Relaxed structures from a DFT study of the aqueous equilibrium [ZnCl3(H2O)]⁻ ⇌ [ZnCl3(OH)]²⁻ + H⁺

They can include metastable forms and fragments. Learned potentials proposed many of the starting structures.

A dissolved species (3 Cl, 2 H, 1 O and 1 Zn atoms, charge -1, singlet), relaxed in B3LYP-D4 in a continuum of water:
7
pbc="F F F"
Zn 0.235 -0.721 -0.323
Cl 0.416 -2.143 1.451
Cl -1.347 -1.246 -1.88
Cl 2.214 0.047 -1.164
O -0.642 0.987 0.601
H -0.771 1.729 -0.012
H -0.105 1.346 1.327

A dissolved species (3 Cl, 4 H, 2 O and 1 Zn atoms, charge -1, singlet), relaxed in B3LYP-D4 in a continuum of water:
10
pbc="F F F"
Zn -0.299 -0.078 0.082
Cl 1.49 -1.405 0.725
Cl -2.417 -0.694 0.707
Cl 0.002 1.851 -1.165
O -0.366 -1.261 -1.927
O 0.081 1.2 2.002
H -0.109 -0.619 -2.61
H 0.376 -1.888 -1.89
H 0.883 0.821 2.399
H 0.36 2.072 1.677

A dissolved species (3 Cl and 1 Zn atoms, charge -1, singlet), relaxed in B3LYP-D4 in a continuum of water:
4
pbc="F F F"
Zn -0.001 0 -0.003
Cl 1.948 0.861 -0.674
Cl -0.127 -2.155 0.571
Cl -1.82 1.293 0.106

A dissolved species with 12 outer waters (3 Cl, 26 H, 13 O and 1 Zn atoms, charge -1, singlet), relaxed in B3LYP-D4 in a continuum of water:
43
pbc="F F F"
Zn 0.388 -0.867 -1.52
Cl 2.058 -2.38 -1.07
Cl -1.346 -1.669 -2.797
Cl 1.289 1.074 -2.417
O -0.433 -0.332 0.265
H -1.204 0.307 0.11
H 0.22 0.131 0.853
O -1.511 -4.831 -2.042
H -1.463 -3.896 -2.328
H -2.437 -4.951 -1.778
O 3.309 4.584 0.003
H 2.457 4.098 0.031
H 3.996 3.894 0.132
O -2.428 1.253 -0.275
H -3.277 0.888 0.07
H -2.323 2.163 0.09
O -4.708 -0.087 0.489
H -4.337 -0.958 0.192
H -4.816 -0.175 1.448
O 0.058 -4.587 0.238
H 0.759 -3.995 -0.099
H -0.501 -4.758 -0.556
O -3.545 -2.401 -0.391
H -3.026 -2.14 -1.174
H -2.851 -2.559 0.3
O -1.517 -2.64 1.434
H -0.955 -3.367 1.074
H -1.088 -1.819 1.106
O 0.846 3.164 0.085
H 1.034 2.486 0.775
H 0.862 2.647 -0.744
O 3.485 0.506 -0.11
H 2.941 0.782 -0.877
H 3.578 -0.456 -0.222
O 1.457 0.98 1.664
H 1.65 0.872 2.607
H 2.285 0.756 1.171
O -1.79 3.806 0.553
H -1.881 3.974 1.504
H -0.824 3.642 0.414
O 5.277 2.574 0.333
H 4.732 1.765 0.206
H 5.577 2.528 1.254

A dissolved species with 12 outer waters (3 Cl, 28 H, 14 O and 1 Zn atoms, charge -1, singlet), relaxed in B3LYP-D4 in a continuum of water:
46
pbc="F F F"
Zn -0.632 -0.311 0.727
Cl 1.708 -0.701 0.757
Cl -2.033 -2.031 1.454
Cl -1.518 1.768 0.014
O -0.716 -1.074 -1.364
O -0.544 0.481 2.768
H -1.494 -0.697 -1.843
H 0.088 -0.798 -1.873
H -0.224 -0.24 3.357
H 0.068 1.257 2.886
O 1.065 2.631 3.053
H 0.536 3.442 3.003
H 1.638 2.644 2.242
O 1.744 2.138 -3.539
H 1.797 1.204 -3.218
H 2.648 2.365 -3.804
O 2.615 2.423 0.814
H 2.479 1.459 0.732
H 2.087 2.803 0.066
O -0.763 -3.8 -1.033
H -1.189 -3.812 -0.159
H -0.784 -2.84 -1.262
O 2.638 -2.809 -3.167
H 3.598 -2.871 -3.286
H 2.46 -3.193 -2.27
O 1.026 3.408 -1.192
H 0.204 2.956 -0.922
H 1.28 2.981 -2.046
O -0.148 -1.926 4.075
H -0.711 -2.249 3.343
H 0.711 -2.353 3.931
O -3.102 1.054 3.805
H -2.206 0.866 3.452
H -3.648 1.183 3.002
O 1.688 -0.363 -2.452
H 2.011 -0.31 -1.531
H 2.085 -1.202 -2.805
O 1.967 -3.675 -0.657
H 2.009 -2.835 -0.161
H 0.996 -3.826 -0.766
O -4.456 1.399 1.329
H -3.623 1.573 0.847
H -4.949 2.232 1.273
O -2.906 0.181 -2.424
H -2.79 0.531 -3.321
H -2.711 0.935 -1.834

A dissolved species (3 Cl, 1 H, 1 O and 1 Zn atoms, charge -2, singlet), relaxed in B3LYP-D4 in a continuum of water:
6
pbc="F F F"
Zn -0.171 0.266 -0.144
Cl 1.588 1.13 -1.43
Cl -1.395 2.011 0.809
Cl -1.554 -1.019 -1.533
O 0.515 -0.822 1.332
H 1.016 -1.565 0.965

A dissolved species (3 Cl, 1 H, 1 O and 1 Zn atoms, charge -2, singlet), relaxed in B3LYP-D4 in a continuum of water:
6
pbc="F F F"
Zn -0.035 0.106 -0.33
Cl 1.768 1.01 -1.517
Cl -1.308 1.823 0.628
Cl -1.356 -1.132 -1.812
O 0.634 -1.065 1.091
H 0.297 -0.742 1.939

A dissolved species with 12 outer waters (3 Cl, 25 H, 13 O and 1 Zn atoms, charge -2, singlet), relaxed in B3LYP-D4 in a continuum of water:
42
pbc="F F F"
Zn -1.357 0.91 -0.55
Cl -0.1 1.347 -2.462
Cl -2.613 2.807 0.006
Cl -2.856 -0.811 -1.095
O -0.254 0.406 0.972
H -0.693 0.723 1.783
O -0.964 -5.233 -2.851
H -0.778 -4.398 -2.358
H -1.064 -5.906 -2.162
O 0.42 3.585 3.221
H 0.344 3.958 2.303
H 0.292 4.342 3.812
O 0.108 4.466 0.658
H -0.721 4.011 0.406
H 0.809 4.02 0.119
O 0.547 -2.091 1.018
H 0.159 -2.484 0.204
H 0.19 -1.145 1.036
O 2.03 3.125 -0.786
H 2.222 2.413 -0.119
H 1.453 2.672 -1.432
O -1.754 1.865 3.068
H -0.997 2.485 3.197
H -2.198 2.204 2.268
O -0.216 -3.432 3.278
H 0.466 -4.102 3.432
H 0.073 -2.965 2.453
O 2.951 -1.385 -0.023
H 2.144 -1.744 0.435
H 3.671 -2 0.179
O -0.431 -2.889 -1.503
H -1.201 -2.284 -1.489
H 0.298 -2.367 -1.927
O 2.291 1.157 1.056
H 1.317 0.909 1.05
H 2.726 0.355 0.704
O 1.638 -1.372 -2.477
H 1.197 -0.498 -2.491
H 2.2 -1.357 -1.668
O -3.544 0.444 -3.996
H -3.335 0.062 -3.12
H -4.468 0.196 -4.149
